Relaxed surfaces of RbFeTi3O8 (Cm)

Miller indices refer to the conventional cell with roughly a = 14.5 Å, b = 3.0 Å, c = 10.3 Å, beta = 134.7°. A slab's termination, or an adsorbate's site, needn't be the most stable one. Unless it was free, the lattice is the bulk crystal's, which may come from another functional.

A (010) slab with H added as an adsorbate (10 Fe, 1 H, 80 O, 10 Rb and 30 Ti atoms, net moment 1 μB), relaxed in r2SCAN+U with the first 40 atoms held:
131
Lattice="10.1499 0 0 0.2487 20.3397 0 0 0 23.4233" pbc="T T F"
Rb 0.811 9.775 6.442
Rb 0.921 19.95 6.459
O 0.43 6.907 6.64
O 0.552 17.074 6.639
O 7.688 3.285 6.711
O 7.045 7.209 6.664
O 7.815 13.456 6.71
O 7.168 17.377 6.664
O 7.016 9.917 6.808
O 7.147 20.085 6.808
Fe 6.96 1.532 6.991
Ti 8.797 6.821 7.02
Fe 7.085 11.702 6.99
Ti 8.919 16.988 7.02
Rb 5.112 5.456 7.856
Rb 5.233 15.638 7.86
O 5.397 1.864 8.038
O 5.523 12.037 8.037
O 1.863 1.945 8.087
Ti 6.651 8.576 8.091
O 1.99 12.109 8.077
Ti 6.774 18.745 8.09
O 8.642 5.441 8.263
Fe 1.623 6.707 8.312
O 8.759 8.078 8.327
O 8.765 15.61 8.264
Fe 1.747 16.877 8.311
O 8.883 18.247 8.327
Ti 8.438 3.502 8.368
O 4.904 8.495 8.36
O 2.183 8.555 8.375
Ti 8.563 13.671 8.367
O 2.307 18.724 8.374
O 5.026 18.668 8.361
O 8.216 1.575 8.459
Ti 3.557 1.668 8.502
O 8.34 11.744 8.459
Ti 3.682 11.839 8.502
O 1.761 4.712 8.577
O 1.887 14.879 8.576
Ti 1.621 3.35 9.535
Ti 1.728 13.531 9.548
Ti 3.483 8.466 9.606
O 3.344 16.773 9.631
O 3.53 2.99 9.719
O 3.163 6.632 9.702
O 6.845 7.124 9.739
O 9.934 13.446 9.742
O 6.97 17.285 9.727
Ti 3.585 18.576 9.658
O 6.994 19.923 9.742
Fe 6.695 1.484 9.84
O 9.8 3.281 9.758
O 7.211 3.57 9.775
O 6.893 9.727 9.756
O 3.597 10.536 9.833
O 3.647 13.122 9.759
O 7.348 13.741 9.787
O 3.496 0.403 9.852
O 0.479 6.808 9.862
Rb 0.123 10.117 9.852
Fe 6.893 11.675 9.913
O 0.625 16.958 9.867
Rb 10.386 20.241 9.863
Ti 8.795 6.739 9.986
Ti 8.941 16.874 10.002
Ti 6.924 18.572 11.046
Ti 6.771 8.437 11.071
O 1.595 1.919 11.221
Ti 8.537 3.491 11.189
O 1.715 4.576 11.235
O 4.854 8.3 11.224
O 1.732 12.087 11.243
Ti 8.668 13.621 11.23
O 1.821 14.751 11.232
O 8.796 18.258 11.231
O 8.12 1.596 11.302
O 8.644 8.043 11.319
O 2.251 8.542 11.289
O 8.283 11.773 11.294
O 5.014 18.478 11.272
O 2.4 18.671 11.288
O 5.444 1.673 11.435
O 8.651 5.394 11.362
O 5.567 11.821 11.373
O 8.802 15.566 11.376
Fe 1.736 6.595 11.47
Fe 1.796 16.806 11.523
Ti 3.553 1.359 11.62
Rb 4.937 4.937 11.563
Ti 3.733 11.596 11.6
Rb 5.126 15.127 11.566
Ti 1.571 3.251 12.422
Ti 1.721 13.437 12.425
O 7.204 3.577 12.641
Ti 3.63 8.422 12.563
O 6.754 6.977 12.734
O 7.385 13.776 12.699
O 6.949 17.201 12.692
Ti 3.87 18.491 12.715
O 7.049 19.86 12.731
O 3.286 0.115 12.801
Fe 6.847 1.426 12.751
O 6.765 9.595 12.782
O 3.522 10.309 12.831
O 3.239 16.823 12.822
O 3.228 2.852 12.913
O 9.818 3.167 12.92
O 0.36 6.73 12.86
O 3.106 6.712 12.872
Fe 6.881 11.631 12.915
O 3.41 13.038 12.873
O 9.994 13.314 12.936
O 0.447 16.964 12.911
Ti 8.803 6.533 13.17
Ti 8.889 16.677 13.279
Rb 10.032 9.992 13.355
Rb 10.387 19.866 13.377
Ti 6.777 18.499 13.93
Ti 8.344 3.442 14.027
Ti 6.681 8.257 13.953
Ti 8.528 13.59 14.073
O 4.99 18.533 14.26
O 8.395 7.95 14.424
O 4.77 8.2 14.434
O 7.653 1.822 14.482
O 8.544 5.196 14.466
O 8.474 18.084 14.508
O 7.93 11.991 14.604
O 8.748 15.348 14.555
H 4.365 7.377 14.737

A (010) slab with H added as an adsorbate (10 Fe, 1 H, 80 O, 10 Rb and 30 Ti atoms, net moment 1 μB), relaxed in r2SCAN+U with the first 40 atoms held:
131
Lattice="10.1499 0 0 0.2487 20.3397 0 0 0 23.4233" pbc="T T F"
Rb 0.811 9.775 6.442
Rb 0.921 19.95 6.459
O 0.43 6.907 6.64
O 0.552 17.074 6.639
O 7.688 3.285 6.711
O 7.045 7.209 6.664
O 7.815 13.456 6.71
O 7.168 17.377 6.664
O 7.016 9.917 6.808
O 7.147 20.085 6.808
Fe 6.96 1.532 6.991
Ti 8.797 6.821 7.02
Fe 7.085 11.702 6.99
Ti 8.919 16.988 7.02
Rb 5.112 5.456 7.856
Rb 5.233 15.638 7.86
O 5.397 1.864 8.038
O 5.523 12.037 8.037
O 1.863 1.945 8.087
Ti 6.651 8.576 8.091
O 1.99 12.109 8.077
Ti 6.774 18.745 8.09
O 8.642 5.441 8.263
Fe 1.623 6.707 8.312
O 8.759 8.078 8.327
O 8.765 15.61 8.264
Fe 1.747 16.877 8.311
O 8.883 18.247 8.327
Ti 8.438 3.502 8.368
O 4.904 8.495 8.36
O 2.183 8.555 8.375
Ti 8.563 13.671 8.367
O 2.307 18.724 8.374
O 5.026 18.668 8.361
O 8.216 1.575 8.459
Ti 3.557 1.668 8.502
O 8.34 11.744 8.459
Ti 3.682 11.839 8.502
O 1.761 4.712 8.577
O 1.887 14.879 8.576
Ti 1.619 3.35 9.537
Ti 3.482 8.492 9.607
Ti 1.735 13.536 9.56
O 3.34 16.775 9.632
O 3.529 2.986 9.725
O 3.157 6.644 9.723
O 6.841 7.098 9.743
O 6.971 17.283 9.727
Ti 3.585 18.577 9.658
O 6.998 19.919 9.747
O 3.492 0.4 9.848
Fe 6.706 1.484 9.846
O 9.801 3.28 9.757
O 7.214 3.569 9.777
O 6.89 9.696 9.757
Rb 10.194 10.159 9.84
O 3.639 13.127 9.763
O 9.926 13.449 9.773
O 7.349 13.769 9.811
O 0.483 6.801 9.859
O 3.599 10.544 9.869
Fe 6.733 11.679 9.85
O 0.619 16.957 9.871
Rb 10.387 20.225 9.871
Ti 8.803 6.735 9.982
Ti 8.938 16.864 10.006
Ti 6.771 8.423 11.044
Ti 6.915 18.566 11.048
O 1.594 1.921 11.222
Ti 8.544 3.492 11.191
O 1.715 4.575 11.233
O 4.858 8.331 11.247
Ti 8.625 13.632 11.186
O 1.818 14.764 11.244
O 8.121 1.593 11.306
O 8.651 8.035 11.311
O 2.249 8.541 11.299
O 1.698 12.101 11.267
O 8.793 18.236 11.253
O 5.008 18.48 11.269
O 2.394 18.669 11.29
O 5.445 1.678 11.431
O 8.658 5.39 11.367
O 8.799 15.561 11.405
Fe 1.754 6.6 11.452
O 8.326 11.771 11.452
Fe 1.791 16.807 11.534
Ti 3.555 1.367 11.612
Rb 4.95 4.949 11.564
O 5.494 11.87 11.58
Rb 5.077 15.108 11.585
Ti 3.667 11.581 11.678
Ti 1.573 3.254 12.423
Ti 1.674 13.457 12.452
O 7.205 3.576 12.64
Ti 3.627 8.414 12.58
O 6.768 7.021 12.745
O 7.337 13.757 12.69
O 6.927 17.211 12.692
Ti 3.866 18.496 12.714
O 7.042 19.867 12.73
O 3.282 0.117 12.792
Fe 6.845 1.434 12.754
O 6.817 9.671 12.778
Fe 6.962 11.644 12.783
O 3.228 16.829 12.833
O 3.233 2.854 12.907
O 9.818 3.17 12.917
O 0.369 6.731 12.851
O 3.111 6.717 12.885
O 3.417 10.29 12.895
O 3.334 13.032 12.949
O 0.442 16.963 12.931
O 10.002 13.343 13.068
Ti 8.815 6.543 13.162
Rb 10.203 9.935 13.319
Ti 8.874 16.696 13.262
Rb 0.25 19.866 13.382
Ti 6.767 18.511 13.932
Ti 8.345 3.449 14.026
Ti 6.722 8.312 13.95
Ti 8.477 13.604 14.079
O 4.984 18.543 14.265
O 8.421 7.976 14.425
O 7.653 1.83 14.486
O 8.548 5.207 14.458
O 4.821 8.236 14.453
O 7.774 11.974 14.522
O 8.636 15.355 14.54
O 8.473 18.094 14.498
H 4.431 7.435 14.822

A (010) slab with H added as an adsorbate (10 Fe, 1 H, 80 O, 10 Rb and 30 Ti atoms, net moment 1 μB), relaxed in r2SCAN+U with the first 40 atoms held:
131
Lattice="10.1499 0 0 0.2487 20.3397 0 0 0 23.4233" pbc="T T F"
Rb 0.811 9.775 6.442
Rb 0.921 19.95 6.459
O 0.43 6.907 6.64
O 0.552 17.074 6.639
O 7.688 3.285 6.711
O 7.045 7.209 6.664
O 7.815 13.456 6.71
O 7.168 17.377 6.664
O 7.016 9.917 6.808
O 7.147 20.085 6.808
Fe 6.96 1.532 6.991
Ti 8.797 6.821 7.02
Fe 7.085 11.702 6.99
Ti 8.919 16.988 7.02
Rb 5.112 5.456 7.856
Rb 5.233 15.638 7.86
O 5.397 1.864 8.038
O 5.523 12.037 8.037
O 1.863 1.945 8.087
Ti 6.651 8.576 8.091
O 1.99 12.109 8.077
Ti 6.774 18.745 8.09
O 8.642 5.441 8.263
Fe 1.623 6.707 8.312
O 8.759 8.078 8.327
O 8.765 15.61 8.264
Fe 1.747 16.877 8.311
O 8.883 18.247 8.327
Ti 8.438 3.502 8.368
O 4.904 8.495 8.36
O 2.183 8.555 8.375
Ti 8.563 13.671 8.367
O 2.307 18.724 8.374
O 5.026 18.668 8.361
O 8.216 1.575 8.459
Ti 3.557 1.668 8.502
O 8.34 11.744 8.459
Ti 3.682 11.839 8.502
O 1.761 4.712 8.577
O 1.887 14.879 8.576
Ti 1.627 3.361 9.548
Ti 1.742 13.526 9.542
O 3.527 2.986 9.718
O 3.172 6.621 9.693
O 6.852 7.108 9.719
Ti 3.46 8.458 9.658
O 6.898 9.739 9.748
O 3.65 13.146 9.735
O 3.322 16.782 9.661
O 6.978 17.302 9.738
Ti 3.583 18.601 9.658
O 7.011 19.92 9.741
O 3.449 0.379 9.825
Fe 6.7 1.514 9.832
O 9.806 3.287 9.789
O 7.24 3.57 9.802
O 3.617 10.563 9.845
Fe 6.847 11.66 9.849
O 9.925 13.448 9.756
O 7.34 13.742 9.78
Rb 0.255 20.274 9.848
O 0.469 6.769 9.853
Rb 10.24 10.055 9.878
O 0.62 16.959 9.863
Ti 8.796 6.647 9.994
Ti 8.941 16.922 9.987
Ti 6.775 8.396 11.048
Ti 6.928 18.609 11.053
O 1.612 1.932 11.241
Ti 8.591 3.384 11.249
O 1.752 4.585 11.226
O 4.89 8.335 11.243
O 1.719 12.093 11.237
Ti 8.675 13.699 11.193
O 1.826 14.751 11.23
O 8.812 18.265 11.245
O 8.169 1.605 11.256
O 5.388 1.689 11.262
O 8.668 7.994 11.308
O 2.3 8.539 11.281
O 8.253 11.766 11.299
O 5.024 18.485 11.269
O 2.401 18.683 11.292
O 8.596 5.356 11.405
Fe 1.795 6.64 11.43
O 5.572 11.851 11.418
O 8.783 15.561 11.373
Fe 1.83 16.812 11.502
Ti 3.562 1.367 11.588
Rb 5.063 4.9 11.646
Ti 3.684 11.56 11.617
Rb 5.094 15.139 11.567
Ti 1.646 3.285 12.43
Ti 1.705 13.443 12.424
Fe 6.715 1.425 12.715
O 6.762 7.07 12.701
Ti 3.777 8.35 12.719
O 6.901 9.699 12.686
Fe 6.98 11.608 12.734
O 7.339 13.737 12.655
O 6.965 17.199 12.701
Ti 3.891 18.51 12.719
O 3.321 0.107 12.797
O 3.169 6.674 12.806
O 0.409 6.842 12.81
O 3.415 10.302 12.799
O 3.237 16.84 12.828
O 7.055 19.859 12.772
O 3.311 2.849 12.883
O 9.917 3.204 12.949
O 3.374 13.036 12.893
O 9.956 13.336 12.928
O 0.45 16.931 12.899
O 7.267 3.296 13.002
Ti 8.84 6.695 13.084
Ti 8.895 16.693 13.283
Rb 0.354 19.84 13.336
Rb 0.258 9.804 13.384
Ti 6.672 8.374 13.924
Ti 6.788 18.488 13.943
Ti 8.481 13.579 14.039
Ti 8.59 3.598 14.204
O 4.885 8.416 14.272
O 5.007 18.513 14.276
O 8.671 5.319 14.417
O 8.437 8.019 14.385
O 7.799 11.949 14.472
O 8.671 15.313 14.535
O 8.507 18.077 14.514
O 8.613 2.388 15.599
H 8.643 2.492 16.551

A (010) slab with H added as an adsorbate (10 Fe, 1 H, 80 O, 10 Rb and 30 Ti atoms, net moment 1 μB), relaxed in r2SCAN+U with the first 38 atoms held:
131
Lattice="10.1499 0 0 0.2487 20.3397 0 0 0 23.4233" pbc="T T F"
O 7.538 1.91 6.443
O 7.662 12.08 6.442
O 8.385 8.015 6.531
O 8.508 18.185 6.53
O 8.403 5.289 6.552
O 4.802 8.553 6.61
O 8.526 15.458 6.554
O 4.925 18.724 6.61
Ti 8.305 3.546 6.85
Ti 6.605 8.394 6.866
Ti 8.429 13.714 6.851
Ti 6.729 18.563 6.866
Rb 10.238 9.798 7.692
Rb 10.366 19.958 7.695
Ti 8.784 6.68 7.907
Ti 8.908 16.85 7.906
O 9.791 3.247 7.951
O 9.915 13.415 7.951
O 3.336 3.073 8.055
O 0.351 6.747 8.136
O 6.857 9.757 8.113
O 3.459 13.241 8.054
O 0.475 16.913 8.136
O 6.982 19.926 8.113
Fe 6.779 1.514 8.17
O 3.094 6.817 8.16
O 6.645 7.154 8.173
Ti 3.65 8.509 8.174
Fe 6.903 11.684 8.17
O 3.22 16.986 8.161
O 6.769 17.323 8.173
Ti 3.774 18.679 8.174
Ti 1.659 3.375 8.344
O 7.159 3.593 8.292
Ti 1.783 13.546 8.344
O 7.282 13.763 8.294
O 3.346 0.357 8.396
O 3.47 10.526 8.397
Rb 5.02 5.115 9.334
Rb 5.144 15.27 9.332
Ti 3.587 1.643 9.458
O 8.226 1.589 9.536
Fe 1.742 6.708 9.524
O 8.599 8.068 9.536
Ti 3.708 11.823 9.456
O 8.374 11.775 9.49
O 5.586 11.98 9.528
O 8.744 15.595 9.54
Fe 1.858 16.905 9.529
O 8.731 18.23 9.533
O 5.496 1.801 9.588
O 1.591 2.09 9.58
O 8.589 5.436 9.559
O 1.711 12.259 9.58
O 2.327 18.832 9.648
Ti 8.583 3.54 9.666
O 1.659 4.655 9.684
O 4.782 8.424 9.657
O 2.187 8.658 9.656
Ti 8.688 13.621 9.673
O 1.792 14.823 9.693
O 4.905 18.594 9.657
Ti 6.649 8.52 9.764
Ti 6.773 18.586 9.803
Fe 6.886 1.409 10.893
Ti 8.727 6.807 10.884
Ti 8.833 16.918 10.853
Rb 0.048 0.029 11.04
Rb 10.257 10.309 11.023
Fe 6.885 11.672 10.955
O 3.521 0.485 11.123
O 7.174 3.592 11.062
O 0.399 6.842 11.055
O 3.631 10.629 11.128
O 7.302 13.846 11.094
O 0.522 17.061 11.071
O 6.915 17.26 11.074
O 3.477 3.156 11.193
O 9.747 3.361 11.222
O 3.044 6.734 11.228
O 6.763 7.162 11.156
O 6.808 9.69 11.188
O 3.606 13.305 11.212
O 9.871 13.508 11.239
O 3.192 16.905 11.24
O 6.953 19.904 11.165
Ti 3.324 8.565 11.297
Ti 3.538 18.708 11.339
Ti 1.675 13.831 11.444
Ti 1.559 3.653 11.45
Ti 3.45 1.782 12.388
Ti 3.546 11.933 12.399
O 7.949 1.618 12.47
Ti 8.277 3.566 12.532
O 8.585 5.476 12.542
O 8.714 8.132 12.485
O 8.093 11.773 12.525
Ti 8.393 13.76 12.524
O 8.762 18.352 12.512
Fe 1.472 6.838 12.629
O 4.83 8.413 12.609
O 2.036 8.703 12.594
O 1.803 15.073 12.649
O 8.749 15.652 12.563
Fe 1.604 17.025 12.626
O 5.01 18.634 12.596
O 2.211 18.879 12.608
O 1.695 2.12 12.709
O 1.691 4.899 12.658
Ti 6.58 8.466 12.72
O 1.8 12.267 12.715
Rb 4.942 5.272 13.014
Rb 5.156 15.578 12.997
Ti 6.764 18.839 12.978
O 4.889 2.065 13.486
O 4.941 12.08 13.581
Ti 8.741 6.849 13.758
Ti 8.869 17.049 13.753
Fe 6.658 1.674 13.917
Fe 6.76 11.9 13.866
O 7.505 13.614 14.144
O 7.495 3.394 14.17
O 7.007 7.295 14.213
O 6.97 9.981 14.236
O 0.452 17.239 14.249
O 7 20.203 14.169
O 0.317 7.026 14.26
Rb 0.361 10.006 14.335
O 7.153 17.46 14.263
Rb 0.586 20.107 14.429
H 6.507 9.588 14.985

A (010) slab with H added as an adsorbate (10 Fe, 1 H, 80 O, 10 Rb and 30 Ti atoms, net moment 1 μB), relaxed in r2SCAN+U with the first 40 atoms held:
131
Lattice="10.1499 0 0 0.2487 20.3397 0 0 0 23.4233" pbc="T T F"
Rb 0.811 9.775 6.442
Rb 0.921 19.95 6.459
O 0.43 6.907 6.64
O 0.552 17.074 6.639
O 7.688 3.285 6.711
O 7.045 7.209 6.664
O 7.815 13.456 6.71
O 7.168 17.377 6.664
O 7.016 9.917 6.808
O 7.147 20.085 6.808
Fe 6.96 1.532 6.991
Ti 8.797 6.821 7.02
Fe 7.085 11.702 6.99
Ti 8.919 16.988 7.02
Rb 5.112 5.456 7.856
Rb 5.233 15.638 7.86
O 5.397 1.864 8.038
O 5.523 12.037 8.037
O 1.863 1.945 8.087
Ti 6.651 8.576 8.091
O 1.99 12.109 8.077
Ti 6.774 18.745 8.09
O 8.642 5.441 8.263
Fe 1.623 6.707 8.312
O 8.759 8.078 8.327
O 8.765 15.61 8.264
Fe 1.747 16.877 8.311
O 8.883 18.247 8.327
Ti 8.438 3.502 8.368
O 4.904 8.495 8.36
O 2.183 8.555 8.375
Ti 8.563 13.671 8.367
O 2.307 18.724 8.374
O 5.026 18.668 8.361
O 8.216 1.575 8.459
Ti 3.557 1.668 8.502
O 8.34 11.744 8.459
Ti 3.682 11.839 8.502
O 1.761 4.712 8.577
O 1.887 14.879 8.576
Ti 1.614 3.35 9.53
Ti 1.713 13.531 9.547
O 3.224 6.605 9.613
Ti 3.481 8.412 9.624
O 3.342 16.774 9.633
O 3.522 2.988 9.726
O 6.843 7.124 9.748
O 6.888 9.738 9.745
O 9.928 13.45 9.742
O 6.97 17.284 9.724
Ti 3.586 18.578 9.658
O 6.995 19.921 9.744
O 3.493 0.402 9.848
Fe 6.712 1.484 9.845
O 9.796 3.282 9.759
O 7.211 3.574 9.777
O 3.584 10.542 9.825
O 3.642 13.112 9.784
O 7.341 13.743 9.779
O 0.481 6.794 9.866
Rb 0.142 10.115 9.871
Fe 6.891 11.678 9.894
O 0.624 16.96 9.866
Rb 10.385 20.226 9.868
Ti 8.769 6.738 9.988
Ti 8.939 16.87 10.003
Ti 6.919 18.568 11.046
Ti 6.805 8.464 11.076
O 1.588 1.917 11.209
Ti 8.538 3.51 11.194
O 1.678 4.592 11.246
O 1.706 12.107 11.231
Ti 8.653 13.619 11.231
O 1.809 14.758 11.231
O 8.793 18.251 11.242
O 8.117 1.597 11.303
O 8.668 8.08 11.267
O 4.867 8.329 11.258
O 2.279 8.417 11.341
O 8.272 11.781 11.297
O 5.009 18.476 11.267
O 2.398 18.675 11.285
O 5.439 1.685 11.427
O 8.654 5.393 11.367
O 5.566 11.836 11.355
O 8.795 15.569 11.375
Rb 4.974 4.943 11.487
Fe 1.56 6.611 11.507
Ti 3.737 11.656 11.533
Fe 1.796 16.812 11.521
Ti 3.553 1.372 11.609
Rb 5.124 15.145 11.571
Ti 1.552 3.242 12.411
Ti 1.704 13.445 12.422
O 7.202 3.576 12.65
Fe 6.839 1.419 12.741
O 6.79 6.973 12.7
Ti 3.73 8.519 12.654
O 7.37 13.776 12.693
O 6.937 17.205 12.695
Ti 3.869 18.495 12.713
O 7.037 19.858 12.721
O 3.287 0.122 12.788
O 6.83 9.609 12.755
O 3.482 10.331 12.758
O 3.407 13.053 12.844
O 3.234 16.827 12.821
O 3.214 2.867 12.905
O 9.812 3.163 12.933
O 3.081 6.597 12.89
O 0.305 6.736 12.947
Fe 6.868 11.632 12.922
O 9.98 13.326 12.944
O 0.449 16.974 12.91
Ti 8.717 6.521 13.297
Ti 8.888 16.695 13.269
Rb 9.901 9.987 13.412
Rb 0.254 19.855 13.381
H 2.952 6.284 13.788
Ti 6.564 8.263 13.934
Ti 6.772 18.504 13.93
Ti 8.33 3.408 14.038
Ti 8.509 13.609 14.075
O 4.754 8.257 14.234
O 4.986 18.538 14.261
O 7.642 1.791 14.479
O 8.511 5.15 14.54
O 8.293 7.89 14.513
O 8.731 15.366 14.547
O 8.476 18.098 14.499
O 7.904 12.017 14.613

A (010) slab with H added as an adsorbate (10 Fe, 1 H, 80 O, 10 Rb and 30 Ti atoms, net moment 1 μB), relaxed in r2SCAN+U with the first 40 atoms held:
131
Lattice="10.1499 0 0 0.2487 20.3397 0 0 0 23.4233" pbc="T T F"
Rb 0.811 9.775 6.442
Rb 0.921 19.95 6.459
O 0.43 6.907 6.64
O 0.552 17.074 6.639
O 7.688 3.285 6.711
O 7.045 7.209 6.664
O 7.815 13.456 6.71
O 7.168 17.377 6.664
O 7.016 9.917 6.808
O 7.147 20.085 6.808
Fe 6.96 1.532 6.991
Ti 8.797 6.821 7.02
Fe 7.085 11.702 6.99
Ti 8.919 16.988 7.02
Rb 5.112 5.456 7.856
Rb 5.233 15.638 7.86
O 5.397 1.864 8.038
O 5.523 12.037 8.037
O 1.863 1.945 8.087
Ti 6.651 8.576 8.091
O 1.99 12.109 8.077
Ti 6.774 18.745 8.09
O 8.642 5.441 8.263
Fe 1.623 6.707 8.312
O 8.759 8.078 8.327
O 8.765 15.61 8.264
Fe 1.747 16.877 8.311
O 8.883 18.247 8.327
Ti 8.438 3.502 8.368
O 4.904 8.495 8.36
O 2.183 8.555 8.375
Ti 8.563 13.671 8.367
O 2.307 18.724 8.374
O 5.026 18.668 8.361
O 8.216 1.575 8.459
Ti 3.557 1.668 8.502
O 8.34 11.744 8.459
Ti 3.682 11.839 8.502
O 1.761 4.712 8.577
O 1.887 14.879 8.576
Ti 1.617 3.35 9.532
Ti 3.481 8.437 9.626
Ti 1.722 13.539 9.563
O 3.344 16.773 9.624
O 3.526 2.987 9.725
O 3.204 6.62 9.668
O 6.916 9.68 9.738
O 6.971 17.279 9.728
Ti 3.585 18.574 9.657
O 6.997 19.916 9.747
O 3.494 0.401 9.848
Fe 6.715 1.483 9.847
O 9.8 3.277 9.757
O 7.214 3.569 9.78
O 6.846 7.084 9.756
Rb 10.228 10.14 9.848
O 3.641 13.11 9.799
O 9.925 13.449 9.761
O 7.359 13.822 9.793
O 0.487 6.789 9.861
O 3.602 10.549 9.852
Fe 6.79 11.709 9.853
O 0.618 16.956 9.871
Rb 10.386 20.225 9.869
Ti 8.776 6.727 9.985
Ti 8.937 16.864 10.006
Ti 6.816 8.453 11.042
Ti 6.914 18.565 11.048
O 1.593 1.916 11.21
Ti 8.545 3.505 11.195
O 1.693 4.587 11.243
Ti 8.609 13.642 11.175
O 1.8 14.767 11.241
O 8.792 18.237 11.25
O 8.122 1.587 11.306
O 8.683 8.054 11.272
O 4.879 8.361 11.274
O 1.695 12.115 11.259
O 5.005 18.473 11.27
O 2.39 18.667 11.286
O 5.444 1.681 11.43
O 8.665 5.381 11.372
O 2.287 8.44 11.354
O 8.383 11.763 11.445
O 8.809 15.561 11.414
Rb 4.998 4.947 11.489
Fe 1.612 6.615 11.469
O 5.559 11.859 11.504
Fe 1.778 16.811 11.541
Ti 3.556 1.371 11.609
Ti 3.709 11.652 11.578
Rb 5.1 15.144 11.58
Ti 1.56 3.243 12.411
Ti 1.694 13.458 12.451
Fe 6.845 1.422 12.744
O 7.207 3.568 12.65
O 6.808 6.991 12.723
Ti 3.749 8.524 12.669
O 6.895 9.661 12.746
O 7.354 13.738 12.683
O 6.928 17.204 12.694
Ti 3.86 18.496 12.713
O 7.037 19.856 12.726
O 3.284 0.119 12.787
O 3.431 10.333 12.793
Fe 7.007 11.613 12.764
O 3.222 16.827 12.83
O 3.221 2.863 12.906
O 9.819 3.157 12.93
O 3.116 6.609 12.896
O 0.341 6.733 12.922
O 3.39 13.06 12.879
O 0.438 16.967 12.942
O 10.041 13.342 13.107
Ti 8.753 6.534 13.272
Rb 10.116 9.892 13.349
Ti 8.871 16.689 13.274
Rb 10.374 19.872 13.387
H 2.957 6.289 13.787
Ti 6.62 8.298 13.931
Ti 6.761 18.503 13.932
Ti 8.341 3.415 14.037
Ti 8.499 13.59 14.079
O 4.808 8.306 14.233
O 4.977 18.537 14.262
O 7.658 1.793 14.48
O 8.535 5.161 14.519
O 8.346 7.912 14.496
O 7.802 11.952 14.504
O 8.627 15.343 14.543
O 8.462 18.086 14.508

A (010) slab (10 Fe, 80 O, 10 Rb and 30 Ti atoms), relaxed in r2SCAN+U with the first 40 atoms held:
130
Lattice="10.1499 0 0 0.2487 20.3397 0 0 0 23.4233" pbc="T T F"
Rb 0.811 9.775 6.442
Rb 0.921 19.95 6.459
O 0.43 6.907 6.64
O 0.552 17.074 6.639
O 7.688 3.285 6.711
O 7.045 7.209 6.664
O 7.815 13.456 6.71
O 7.168 17.377 6.664
O 7.016 9.917 6.808
O 7.147 20.085 6.808
Fe 6.96 1.532 6.991
Ti 8.797 6.821 7.02
Fe 7.085 11.702 6.99
Ti 8.919 16.988 7.02
Rb 5.112 5.456 7.856
Rb 5.233 15.638 7.86
O 5.397 1.864 8.038
O 5.523 12.037 8.037
O 1.863 1.945 8.087
Ti 6.651 8.576 8.091
O 1.99 12.109 8.077
Ti 6.774 18.745 8.09
O 8.642 5.441 8.263
Fe 1.623 6.707 8.312
O 8.759 8.078 8.327
O 8.765 15.61 8.264
Fe 1.747 16.877 8.311
O 8.883 18.247 8.327
Ti 8.438 3.502 8.368
O 4.904 8.495 8.36
O 2.183 8.555 8.375
Ti 8.563 13.671 8.367
O 2.307 18.724 8.374
O 5.026 18.668 8.361
O 8.216 1.575 8.459
Ti 3.557 1.668 8.502
O 8.34 11.744 8.459
Ti 3.682 11.839 8.502
O 1.761 4.712 8.577
O 1.887 14.879 8.576
Ti 1.619 3.361 9.546
Ti 1.744 13.529 9.545
O 3.219 6.606 9.623
O 3.329 16.778 9.64
O 3.528 2.979 9.733
O 6.844 7.121 9.729
Ti 3.459 8.413 9.656
O 6.873 9.749 9.745
O 3.651 13.147 9.735
O 6.97 17.292 9.727
Ti 3.582 18.592 9.657
O 6.996 19.919 9.745
O 3.486 0.393 9.846
O 9.799 3.281 9.759
O 7.214 3.57 9.781
O 3.613 10.562 9.845
O 9.924 13.446 9.755
O 7.339 13.737 9.781
Fe 6.718 1.498 9.851
O 0.494 6.784 9.87
Rb 0.128 10.1 9.86
Fe 6.842 11.666 9.851
O 0.616 16.955 9.864
Rb 10.396 20.269 9.87
Ti 8.814 6.75 9.987
Ti 8.937 16.916 9.987
Ti 6.776 8.414 11.049
Ti 6.905 18.585 11.049
O 1.594 1.927 11.232
Ti 8.548 3.527 11.199
O 1.698 4.586 11.243
O 8.668 8.087 11.244
O 1.717 12.093 11.232
Ti 8.674 13.692 11.196
O 1.823 14.752 11.237
O 8.795 18.252 11.248
O 8.124 1.59 11.301
O 4.88 8.305 11.275
O 2.265 8.495 11.283
O 8.249 11.759 11.302
O 5.006 18.473 11.268
O 2.39 18.672 11.284
O 5.443 1.668 11.428
O 8.648 5.393 11.375
O 5.569 11.836 11.426
O 8.773 15.559 11.371
Fe 1.66 6.641 11.539
Fe 1.802 16.811 11.517
Ti 3.552 1.376 11.615
Rb 4.951 4.954 11.573
Ti 3.677 11.544 11.61
Rb 5.079 15.126 11.575
Ti 1.578 3.266 12.43
Ti 1.705 13.436 12.427
Fe 6.854 1.431 12.74
O 7.211 3.559 12.657
O 6.812 7.036 12.703
Ti 3.728 8.337 12.716
O 6.914 9.686 12.73
Fe 6.977 11.606 12.741
O 7.334 13.728 12.655
O 6.94 17.206 12.701
Ti 3.863 18.504 12.715
O 7.037 19.853 12.725
O 3.276 0.112 12.792
O 3.086 6.666 12.839
O 3.397 10.282 12.788
O 3.221 16.835 12.832
O 3.246 2.852 12.896
O 9.826 3.167 12.928
O 0.295 6.777 12.92
O 3.373 13.024 12.89
O 9.952 13.343 12.924
O 0.432 16.943 12.905
Ti 8.736 6.529 13.293
Ti 8.873 16.702 13.279
Rb 10.229 9.743 13.378
Rb 0.25 19.888 13.386
Ti 6.632 8.341 13.937
Ti 6.768 18.51 13.936
Ti 8.353 3.407 14.043
Ti 8.479 13.583 14.04
O 4.853 8.363 14.264
O 4.988 18.532 14.262
O 7.677 1.775 14.475
O 8.526 5.147 14.534
O 8.339 7.907 14.52
O 7.811 11.945 14.471
O 8.655 15.323 14.526
O 8.479 18.083 14.508
